Relaxed structures from a DFT study of these cases:
- an O vacancy with 2 La in place of 2 Hf beside it near the interface of amorphous HfO2 on amorphous InGaZnO4
- an O vacancy near the interface of amorphous HfO2 on amorphous InGaZnO4

They can include metastable forms and reference structures, such as a clean host or a free molecule. Learned potentials proposed many of the starting structures, and made any amorphous part.

A periodic cell (Ga20Hf38In20La2O159Zn20), relaxed in r2SCAN:
259
Lattice="11 0 0 0 11 0 0 0 26.3517" pbc="T T T"
O 7.911 1.149 0.068
O 6.002 8.479 0.124
In 1.672 9.417 0.251
O 4.322 5.794 0.379
O 5.206 0.162 0.464
O 3.386 8.366 0.646
Ga 0.798 4.37 0.719
O 10.318 5.615 0.815
Zn 5.192 2.096 0.994
In 9.615 2.095 0.956
O 0.161 7.984 1.176
O 7.613 9.839 1.544
O 7.149 5.453 1.585
Zn 6.885 7.485 1.575
In 4.858 9.621 1.811
In 1.885 1.102 1.918
In 9.649 9.498 1.921
O 0.72 10.331 1.911
O 0.654 2.826 1.956
O 1.767 5.388 2.015
Zn 7.238 0.638 2.113
In 3.57 6.66 2.096
O 3.625 2.264 2.241
Ga 8.955 5.53 2.155
O 8.677 7.437 2.336
O 6.554 2.445 2.374
O 9.185 3.699 2.596
Ga 0.62 6.825 2.56
O 9.21 0.914 2.757
Zn 6.178 4.255 2.783
O 5.25 7.772 2.798
O 3.23 10.571 2.775
Zn 2.975 3.92 2.933
O 2.011 7.848 3.154
O 4.563 5.014 3.41
O 5.829 10.877 3.422
O 10.398 5.936 3.643
Ga 1.76 9.667 3.568
Zn 4.271 1.062 3.733
Zn 8.176 2.44 3.812
In 0.024 3.831 3.783
O 10.142 9.198 3.972
O 1.204 0.547 4.165
O 7.48 5.809 4.495
O 1.914 3.92 4.567
In 8.933 7.505 4.574
In 10.167 0.237 4.66
In 5.536 6.867 4.693
Ga 6.683 10.174 4.882
O 7.041 8.416 5.016
O 6.861 2.994 5.109
O 10.121 2.564 5.164
O 3.456 6.474 5.173
O 8.134 0.332 5.309
O 2.369 9.44 5.338
O 3.722 1.911 5.452
In 3.518 4.42 5.763
Ga 7.184 4.613 5.865
In 2.055 0.454 6.126
Zn 5.499 1.916 6.104
Ga 2.87 7.877 6.143
O 5.699 10.884 6.278
O 5.493 5.216 6.383
O 9.707 7.4 6.564
O 0.005 10.518 6.556
O 4.645 8.204 6.773
Ga 10.615 2.997 6.899
Zn 0.141 8.626 7.049
Ga 7.877 0.808 7.073
O 8.314 4.732 7.304
O 0.016 4.721 7.396
O 0.976 1.805 7.497
O 1.683 7.422 7.468
Ga 4.726 9.891 7.494
O 6.588 1.986 7.702
O 9.281 1.986 7.749
Ga 9.636 5.987 7.726
Zn 5.418 6.685 7.709
O 3.044 4.158 7.84
O 3.007 10.509 7.816
Zn 1.63 5.567 8.149
O 8.505 10.467 8.152
In 10.465 0.291 8.489
Zn 2.251 2.456 8.73
O 7.095 7.009 8.66
In 7.873 3.331 8.849
O 5.787 10.131 8.974
In 7.556 8.927 9.125
O 0.394 9.413 9.071
O 4.413 6.032 9.245
O 4.123 2.184 9.271
Zn 5.766 1.093 9.36
Ga 4.384 4.104 9.366
Ga 2.255 9.635 9.358
O 9.996 6.695 9.456
O 3.776 8.605 9.718
O 6.212 4.231 9.864
O 9.403 3.947 10.094
O 1.863 5.603 10.12
O 7.312 1.876 10.308
Ga 3.138 6.945 10.398
O 10.168 0.839 10.537
O 1.419 2.562 10.548
In 6.248 6.294 10.505
Ga 10.734 8.207 10.499
O 2.387 0.007 10.562
O 9.031 9.277 10.648
Ga 4.895 9.612 10.884
Ga 9.612 5.596 10.992
O 1.612 8.093 10.966
O 6.404 8.445 11.058
O 3.738 3.862 11.196
O 5.327 0.352 11.262
In 8.227 0.377 11.319
In 3.602 1.563 11.329
Ga 1.766 4.185 11.286
Zn 0.803 0.315 11.529
In 10.195 2.678 11.617
O 7.844 5.489 11.741
Zn 6.959 3.3 11.776
O 4.424 6.514 11.829
O 10.957 4.601 12.016
O 10.061 7.208 12.062
In 8.322 8.451 12.474
O 3.841 9.276 12.543
O 8.366 2.149 12.739
Ga 2.027 8.697 12.748
O 0.506 9.747 12.684
Ga 4.064 4.931 12.807
O 0.461 1.643 13.066
O 5.767 4.161 13.118
O 8.07 10.452 13.131
O 2.314 4.04 13.216
Zn 5.159 7.895 13.194
O 3.328 1.07 13.377
Zn 7.108 5.715 13.537
O 2.342 7.084 13.601
O 6.984 7.584 13.661
La 0.599 5.774 13.967
Zn 10.952 10.829 14.102
Hf 2.014 2.242 14.32
Zn 3.672 10.336 14.33
Hf 7.961 0.924 14.646
O 4.288 5.727 14.575
O 4.799 8.529 15.026
O 2.118 9.086 15.024
O 6.304 2.393 15.199
O 9.169 2.321 15.427
Hf 5.385 4.221 15.364
O 7.01 5.382 15.434
O 9.592 10.938 15.393
O 1.227 0.53 15.583
Hf 3.243 7.314 15.593
O 3.576 2.925 15.686
O 0.806 3.096 15.7
O 10.381 6.261 15.764
O 6.675 10.957 15.877
La 8.989 4.45 16.068
O 1.986 5.661 16.057
O 4.132 10.788 16.167
Hf 5.056 1.448 16.537
Hf 10.613 1.506 16.626
Hf 5.772 9.283 16.663
Hf 1.194 9.758 16.804
O 7.383 8.132 16.963
O 10.688 8.36 17.199
Hf 2.053 3.666 17.345
O 5.423 4.412 17.347
O 2.217 7.954 17.293
Hf 0.576 6.485 17.407
O 4.743 7.529 17.468
O 10.997 4.416 17.627
O 10.603 10.814 17.834
O 8.149 4.897 18.048
Hf 6.635 6.275 18.077
O 6.074 1.603 18.185
O 1.178 2.051 18.226
O 9.422 2.201 18.171
O 3.614 2.462 18.228
Hf 8.942 8.845 18.156
O 2.385 10.4 18.23
O 2.179 5.304 18.649
O 5.237 9.9 18.611
O 8.002 10.548 18.583
Hf 3.469 8.654 19.007
Hf 5.296 3.405 19.212
O 7.996 7.353 19.221
Hf 9.835 3.987 19.27
O 10.567 6.235 19.267
Hf 9.604 0.632 19.532
Hf 2.618 1.02 19.554
O 5.682 5.575 19.649
Hf 6.307 0.261 19.807
O 1.623 7.963 19.783
O 9.929 8.949 19.982
O 6.914 2.849 20.246
O 4.62 1.407 20.358
Hf 1.346 5.912 20.383
O 0.454 0.331 20.511
O 8.678 4.975 20.552
O 4.242 7.775 20.629
O 2.99 10.128 20.57
O 9.716 2.366 20.658
O 0.445 4.131 20.679
O 4.173 3.957 20.794
Hf 9.227 6.892 20.848
O 8.107 0.294 20.936
Hf 0.715 9.307 21.057
O 2.269 2.097 21.288
O 5.985 10.011 21.497
Hf 4.62 5.885 21.56
Hf 0.374 2.321 21.826
Hf 7.6 3.795 21.833
O 0.092 7.105 21.774
O 7.92 7.936 21.924
O 2.521 6.085 21.98
O 6.44 5.395 22.242
Hf 4.125 9.364 22.244
Hf 4.142 2.463 22.303
Hf 7.889 9.895 22.418
O 2.03 8.838 22.584
O 10.078 9.653 22.556
O 4.04 0.361 22.832
O 6.184 2.594 22.918
O 8.813 5.588 22.926
O 5.012 7.528 23.083
O 8.832 2.866 23.202
O 4.095 4.395 23.192
O 0.597 0.885 23.425
Hf 1.474 7.096 23.439
O 0.459 3.469 23.497
Hf 7.209 6.832 23.589
O 8.527 0.193 24.026
O 7.201 8.886 24.129
O 3.242 2.225 24.286
Hf 9.722 4.432 24.314
Hf 10.403 10.48 24.384
Hf 7.38 2.044 24.524
O 3.922 9.398 24.497
O 6.13 0.405 24.565
O 0.038 6.103 24.554
O 2.885 6.456 24.691
O 5.826 5.946 24.848
Hf 4.136 0.356 24.869
O 0.597 8.699 24.896
Hf 1.203 2.12 24.98
Hf 3.93 4.427 25.152
O 8.413 6.578 25.287
Hf 4.522 7.526 25.27
O 8.15 3.744 25.444
O 5.478 3.177 25.767
Hf 7.258 10.105 25.811
O 10.845 0.805 25.93
O 10.683 3.329 25.909
Hf 10.124 7.329 25.865
O 9.296 9.334 25.922
O 2.192 3.77 26.007
O 2.398 0.48 26.134
Zn 6.748 4.854 26.165

A periodic cell (Ga20Hf38In20La2O159Zn20, charge +4), relaxed in r2SCAN:
259
Lattice="11 0 0 0 11 0 0 0 26.3517" pbc="T T T"
O 7.825 1.062 0.146
O 6.018 8.445 0.201
In 1.679 9.341 0.274
O 4.334 5.718 0.434
O 5.172 0.117 0.469
Ga 0.793 4.374 0.739
O 10.223 5.565 0.712
O 3.394 8.291 0.675
Zn 5.141 2.064 1.008
In 9.498 2.188 0.959
O 0.16 7.909 1.128
O 7.592 9.844 1.614
O 7.106 5.427 1.671
Zn 6.851 7.454 1.682
In 4.799 9.584 1.829
In 1.791 1.077 1.896
In 9.647 9.477 1.899
O 0.673 10.283 1.883
O 0.629 2.85 1.976
O 1.736 5.395 2.023
Zn 7.207 0.646 2.108
Ga 8.945 5.514 2.143
O 3.565 2.205 2.186
In 3.587 6.582 2.197
O 6.543 2.431 2.345
O 8.677 7.438 2.29
O 9.152 3.7 2.632
Ga 0.625 6.841 2.577
O 3.174 10.547 2.748
O 9.151 0.926 2.751
O 5.241 7.757 2.85
Zn 2.903 3.822 2.926
Zn 6.193 4.215 2.957
O 1.992 7.87 3.153
O 5.804 10.899 3.394
O 4.487 4.869 3.477
O 10.37 5.944 3.609
Ga 1.698 9.674 3.568
Zn 4.187 1.02 3.703
In 0.007 3.843 3.81
Zn 8.211 2.428 3.937
O 10.163 9.187 3.961
O 1.147 0.578 4.112
O 7.456 5.872 4.529
In 10.134 0.244 4.642
O 1.896 3.932 4.593
In 8.954 7.502 4.567
In 5.593 7.037 4.813
Ga 6.729 10.25 4.833
O 3.501 6.613 5.028
O 7.115 8.511 4.99
O 6.74 3.094 5.058
O 10.034 2.603 5.164
O 8.124 0.435 5.309
O 2.334 9.513 5.331
O 3.687 1.803 5.419
In 3.528 4.595 5.67
Ga 7.127 4.679 5.892
In 2.009 0.528 6.088
Zn 5.436 1.961 6.089
Ga 2.869 7.94 6.075
O 5.83 10.909 6.32
O 5.469 5.352 6.41
O 10.957 10.554 6.523
O 9.67 7.392 6.575
O 4.647 8.242 6.764
Ga 10.481 3.011 6.924
Zn 0.126 8.646 6.904
Ga 7.742 0.723 7.123
O 8.282 4.685 7.308
O 1.636 7.422 7.306
O 10.973 4.717 7.425
O 0.888 1.836 7.48
Ga 4.757 9.937 7.462
O 6.461 1.968 7.749
Ga 9.585 5.965 7.705
O 9.162 1.953 7.751
O 3.05 4.3 7.774
Zn 5.398 6.749 7.822
O 3.054 10.61 7.768
Zn 1.607 5.652 8.109
O 8.445 10.45 8.248
In 10.417 0.305 8.467
Zn 2.167 2.657 8.594
O 7.109 7.004 8.716
In 7.758 3.31 8.864
O 0.409 9.364 8.914
O 5.72 10.141 9.016
O 3.992 2.302 9.238
Ga 2.215 9.814 9.231
In 7.529 8.914 9.274
Zn 5.58 1.155 9.372
Ga 4.335 4.231 9.365
O 4.372 6.163 9.356
O 9.974 6.576 9.506
O 3.514 8.677 9.846
O 6.164 4.314 9.856
O 9.378 3.747 10.059
O 1.773 5.807 10.086
Ga 10.724 8.171 10.206
O 7.078 1.932 10.379
O 2.011 0.106 10.481
O 1.345 2.747 10.457
O 10.103 0.706 10.55
In 6.231 6.332 10.609
Ga 3.068 7.034 10.588
O 9.111 8.975 10.73
Ga 9.544 5.376 10.89
Ga 4.819 9.615 10.885
O 6.308 8.459 11.046
O 4.973 0.44 11.087
O 3.584 4.007 11.129
In 3.237 1.662 11.23
In 8.161 0.56 11.341
Ga 1.683 4.377 11.254
O 1.195 8.089 11.31
In 10.397 2.58 11.558
Zn 0.594 10.868 11.661
O 7.894 5.489 11.758
Zn 6.999 3.433 11.899
O 10.914 4.659 11.974
O 4.358 6.538 11.975
O 4.127 9.253 12.591
O 8.487 2.262 12.719
Ga 3.982 4.862 12.811
In 8.752 8.792 12.829
O 10.775 9.681 12.956
O 0.545 1.557 13.067
O 5.551 3.887 13.1
O 7.919 10.674 13.127
O 3.241 0.911 13.218
O 2.278 3.849 13.223
O 9.99 7.068 13.186
Ga 0.746 8.048 13.155
Zn 5.398 8.008 13.218
Zn 8.141 6.175 13.651
O 1.79 6.62 13.684
O 7.183 7.815 13.682
Zn 3.444 10.147 14.138
Zn 10.95 0.07 14.239
Hf 2.265 2.144 14.379
La 0.239 4.971 14.379
Hf 8.092 1.09 14.648
O 4.115 5.556 14.616
O 1.807 8.931 14.774
O 7.264 5.182 14.95
Hf 5.534 4.246 15.147
O 4.674 8.162 15.114
O 6.66 2.463 15.342
Hf 2.923 7.128 15.315
O 9.489 2.529 15.383
O 9.544 0.052 15.539
O 3.945 2.714 15.51
O 1.278 0.486 15.645
O 6.701 10.921 15.747
O 1.075 3.027 15.807
O 4.127 10.655 15.915
O 10.055 5.915 16.097
O 1.802 5.566 16.184
Hf 5.25 1.266 16.313
La 8.428 4.119 16.609
Hf 5.683 9.195 16.555
Hf 10.721 1.573 16.753
O 7.432 8.261 16.846
Hf 1.231 9.719 16.788
O 10.696 8.342 17.112
O 2.342 7.979 17.16
O 5.866 4.626 17.265
Hf 1.971 3.752 17.543
Hf 0.407 6.446 17.465
O 10.975 4.288 17.83
O 4.972 7.612 17.827
O 10.614 10.787 17.867
Hf 8.941 9.038 17.968
O 5.943 1.712 18.074
O 2.416 10.424 18.212
O 1.176 2.001 18.31
O 9.433 2.229 18.276
Hf 6.575 6.433 18.311
O 3.525 2.761 18.383
O 5.205 10.058 18.48
O 8.004 10.689 18.573
O 8.185 4.903 18.737
O 2.142 5.436 18.726
Hf 3.51 8.681 18.988
Hf 5.294 3.465 19.133
O 8.08 7.562 19.157
O 10.526 6.236 19.376
Hf 9.871 4.055 19.493
Hf 9.595 0.636 19.614
Hf 2.616 1.041 19.558
O 1.623 8.025 19.715
Hf 6.28 0.342 19.762
O 5.633 5.601 19.766
O 9.982 9.119 19.935
O 6.858 2.666 20.187
O 4.564 1.372 20.326
Hf 1.341 6.005 20.45
O 0.46 0.409 20.571
O 2.928 10.135 20.596
O 4.204 7.796 20.676
O 9.632 2.433 20.821
O 0.494 4.183 20.806
Hf 9.331 7.342 20.789
O 4.318 3.906 20.863
O 8.085 0.319 20.974
Hf 0.874 9.381 21.051
O 8.783 5.206 21.17
O 2.279 2.13 21.31
O 5.944 10.061 21.453
Hf 4.604 5.844 21.649
Hf 7.439 3.568 21.819
O 0.18 7.306 21.766
Hf 0.394 2.323 21.873
O 7.809 7.993 21.88
O 2.533 6.094 22.035
Hf 4.147 9.337 22.244
Hf 4.086 2.414 22.322
O 6.483 5.281 22.315
Hf 7.803 9.969 22.47
O 9.068 5.675 22.569
O 2.073 8.884 22.637
O 9.942 9.647 22.583
O 3.999 0.325 22.849
O 6.135 2.482 22.925
O 5.061 7.455 23.088
O 4.084 4.369 23.236
O 0.578 0.841 23.442
O 8.636 3.04 23.364
Hf 7.147 6.839 23.503
Hf 1.511 7.132 23.495
O 0.379 3.417 23.553
O 8.477 0.236 24.088
O 7.155 8.848 24.16
O 3.218 2.193 24.321
Hf 10.348 10.48 24.393
Hf 9.696 4.426 24.48
O 0.091 6.075 24.535
O 3.969 9.327 24.512
O 6.09 0.368 24.579
Hf 7.259 2.065 24.668
O 2.919 6.427 24.725
Hf 4.085 0.298 24.878
O 5.904 5.962 24.924
O 8.562 6.306 24.931
O 0.567 8.675 24.904
Hf 1.169 2.077 25.01
Hf 3.892 4.391 25.193
Hf 4.552 7.48 25.339
O 5.509 3.115 25.738
O 8.21 3.622 25.756
Hf 10.118 7.308 25.817
Hf 7.195 10.068 25.837
O 10.701 3.326 25.919
O 9.224 9.244 25.925
O 10.753 0.819 25.95
O 2.179 3.731 26.037
O 2.335 0.405 26.117
Zn 6.707 4.8 26.255

A periodic cell (Ga20Hf38In20La2O159Zn20), relaxed in r2SCAN:
259
Lattice="11 0 0 0 11 0 0 0 26.3517" pbc="T T T"
O 7.894 1.161 0.09
O 5.986 8.491 0.15
In 1.652 9.43 0.277
O 4.301 5.803 0.404
O 5.184 0.174 0.492
Ga 0.772 4.379 0.742
O 3.366 8.378 0.669
O 10.299 5.628 0.843
Zn 5.166 2.106 1.023
In 9.598 2.1 0.981
O 0.14 7.994 1.204
O 7.127 5.462 1.606
Zn 6.858 7.491 1.602
O 7.595 9.852 1.568
In 4.834 9.632 1.836
In 1.861 1.111 1.944
In 9.627 9.505 1.947
O 0.695 10.34 1.936
O 0.627 2.833 1.978
O 1.744 5.396 2.039
Zn 7.215 0.648 2.138
In 3.544 6.672 2.116
Ga 8.932 5.538 2.176
O 3.6 2.274 2.27
O 6.53 2.455 2.4
O 8.65 7.445 2.362
O 9.159 3.707 2.617
Ga 0.594 6.831 2.587
O 9.185 0.923 2.785
Zn 6.156 4.268 2.805
O 5.223 7.781 2.823
O 3.204 10.58 2.801
Zn 2.951 3.934 2.955
O 1.987 7.855 3.179
O 4.541 5.028 3.429
O 5.802 10.885 3.445
Ga 1.734 9.674 3.594
O 10.371 5.941 3.669
Zn 4.242 1.07 3.76
Zn 8.151 2.449 3.837
In 10.995 3.835 3.808
O 10.114 9.2 3.998
O 1.173 0.55 4.195
O 7.443 5.806 4.518
O 1.885 3.921 4.586
In 8.899 7.508 4.597
In 10.135 0.238 4.686
In 5.498 6.864 4.715
Ga 6.648 10.171 4.906
O 7.004 8.413 5.04
O 6.835 2.988 5.139
O 10.086 2.567 5.186
O 3.419 6.468 5.202
O 8.102 0.322 5.336
O 2.344 9.442 5.363
O 3.689 1.92 5.481
In 3.482 4.411 5.791
Ga 7.148 4.611 5.888
Zn 5.469 1.913 6.127
In 2.02 0.45 6.155
Ga 2.833 7.874 6.166
O 5.656 10.879 6.298
O 5.455 5.207 6.41
O 9.668 7.398 6.587
O 10.97 10.513 6.581
O 4.607 8.2 6.799
Ga 10.573 2.997 6.923
Ga 7.841 0.8 7.097
Zn 0.1 8.623 7.079
O 8.277 4.728 7.327
O 10.98 4.72 7.417
O 0.935 1.803 7.516
O 1.646 7.424 7.493
Ga 4.687 9.887 7.518
O 6.551 1.975 7.728
Ga 9.598 5.984 7.748
Zn 5.373 6.678 7.733
O 9.242 1.981 7.77
O 2.968 10.503 7.848
O 3 4.156 7.865
Zn 1.589 5.57 8.176
O 8.467 10.459 8.177
In 10.426 0.287 8.511
Zn 2.211 2.454 8.745
O 7.049 7.003 8.684
In 7.828 3.324 8.87
O 5.748 10.122 8.999
In 7.515 8.919 9.15
O 0.353 9.411 9.101
O 4.084 2.174 9.283
O 4.366 6.027 9.271
Zn 5.724 1.081 9.381
Ga 4.342 4.097 9.38
Ga 2.215 9.623 9.389
O 9.958 6.698 9.475
O 3.739 8.597 9.755
O 6.165 4.221 9.88
O 9.365 3.939 10.101
O 1.813 5.601 10.148
O 7.27 1.862 10.331
Ga 3.093 6.938 10.436
In 6.199 6.287 10.525
Ga 10.695 8.209 10.534
O 10.117 0.834 10.557
O 1.381 2.545 10.564
O 2.353 10.985 10.603
O 8.985 9.268 10.676
Ga 4.852 9.601 10.92
Ga 9.57 5.591 10.997
O 1.575 8.096 10.996
O 6.36 8.437 11.091
O 3.688 3.852 11.204
O 5.28 0.343 11.291
In 8.181 0.358 11.346
In 3.556 1.561 11.337
Ga 1.713 4.173 11.301
Zn 0.76 0.325 11.543
In 10.129 2.669 11.638
O 7.804 5.49 11.737
Zn 6.889 3.259 11.793
O 4.379 6.504 11.861
O 10.905 4.585 12.025
O 10.021 7.194 12.087
In 8.282 8.438 12.503
O 3.804 9.25 12.601
O 0.427 9.746 12.678
O 8.312 2.132 12.765
Ga 4.024 4.902 12.814
Ga 1.956 8.705 12.788
O 0.404 1.641 13.086
O 5.719 4.13 13.124
O 2.262 4.026 13.227
Zn 5.138 7.883 13.239
O 8.01 10.437 13.161
O 3.275 1.077 13.381
Zn 7.082 5.678 13.527
O 2.236 7.045 13.592
O 6.954 7.553 13.687
La 0.507 5.714 14
Zn 10.897 10.823 14.11
Hf 1.964 2.238 14.34
Zn 3.638 10.352 14.324
O 4.233 5.694 14.575
Hf 7.899 0.914 14.677
O 2.058 9.09 14.96
O 4.771 8.423 15.124
O 6.212 2.361 15.222
Hf 5.345 4.21 15.396
O 6.992 5.32 15.398
O 9.546 10.94 15.408
O 9.088 2.318 15.469
Hf 3.137 7.285 15.493
O 1.189 0.529 15.592
O 3.514 2.907 15.718
O 0.738 3.098 15.71
O 10.356 6.276 15.815
O 6.631 10.943 15.92
La 8.962 4.456 16.122
O 1.945 5.641 16.066
O 4.082 10.747 16.154
Hf 4.997 1.414 16.572
Hf 10.56 1.496 16.633
Hf 5.756 9.255 16.716
Hf 1.206 9.769 16.813
O 7.401 8.147 16.98
O 10.714 8.372 17.233
O 2.265 7.965 17.256
Hf 2.017 3.656 17.362
O 5.388 4.448 17.375
Hf 0.579 6.495 17.442
O 10.987 4.426 17.661
O 4.845 7.552 17.696
O 10.588 10.807 17.842
O 8.126 4.895 18.088
O 6.056 1.636 18.193
O 1.153 2.043 18.238
O 9.412 2.204 18.196
Hf 6.608 6.309 18.168
Hf 8.95 8.861 18.176
O 3.59 2.46 18.252
O 2.37 10.401 18.257
O 5.207 9.984 18.624
O 7.999 10.559 18.611
O 2.17 5.304 18.663
Hf 3.49 8.655 19.036
Hf 5.267 3.408 19.229
Hf 9.823 3.992 19.296
O 10.555 6.24 19.299
O 7.997 7.374 19.262
Hf 9.607 0.63 19.557
Hf 2.593 1.016 19.586
O 5.692 5.553 19.728
Hf 6.308 0.317 19.834
O 1.626 7.955 19.773
O 9.935 8.97 20.003
O 6.879 2.803 20.276
O 4.591 1.416 20.382
Hf 1.344 5.913 20.403
O 0.458 0.335 20.527
O 8.655 4.972 20.577
O 2.97 10.129 20.602
O 9.708 2.369 20.678
O 0.432 4.141 20.708
O 4.237 7.784 20.676
O 4.15 3.961 20.822
Hf 9.222 6.886 20.891
O 8.112 0.306 20.963
Hf 0.724 9.305 21.065
O 2.25 2.107 21.318
O 5.977 10.039 21.517
Hf 4.611 5.884 21.607
Hf 7.572 3.785 21.844
O 0.096 7.122 21.79
Hf 0.358 2.335 21.856
O 7.903 7.946 21.943
O 2.51 6.088 22.006
Hf 4.119 2.468 22.329
O 6.435 5.387 22.295
Hf 4.121 9.374 22.271
Hf 7.879 9.904 22.434
O 2.025 8.842 22.608
O 10.072 9.661 22.578
O 4.024 0.372 22.859
O 6.164 2.592 22.942
O 8.829 5.631 22.931
O 5.008 7.537 23.115
O 8.813 2.887 23.213
O 4.084 4.403 23.222
O 0.579 0.898 23.451
O 0.439 3.484 23.523
Hf 1.465 7.106 23.463
Hf 7.203 6.844 23.616
O 8.513 0.207 24.045
O 7.195 8.897 24.153
O 3.22 2.236 24.313
Hf 9.7 4.456 24.332
Hf 10.388 10.488 24.403
Hf 7.368 2.049 24.542
O 3.913 9.409 24.522
O 6.114 0.415 24.595
O 0.032 6.113 24.583
O 2.875 6.464 24.713
Hf 4.118 0.367 24.896
O 5.818 5.965 24.882
O 0.584 8.71 24.921
Hf 1.18 2.132 25.006
Hf 3.906 4.437 25.183
O 8.41 6.574 25.305
Hf 4.51 7.536 25.296
O 8.125 3.758 25.45
O 5.452 3.19 25.798
Hf 7.243 10.115 25.835
O 10.656 3.344 25.93
Hf 10.113 7.341 25.889
O 9.28 9.342 25.944
O 10.827 0.816 25.954
O 2.169 3.779 26.035
O 2.379 0.489 26.161
Zn 6.725 4.854 26.189
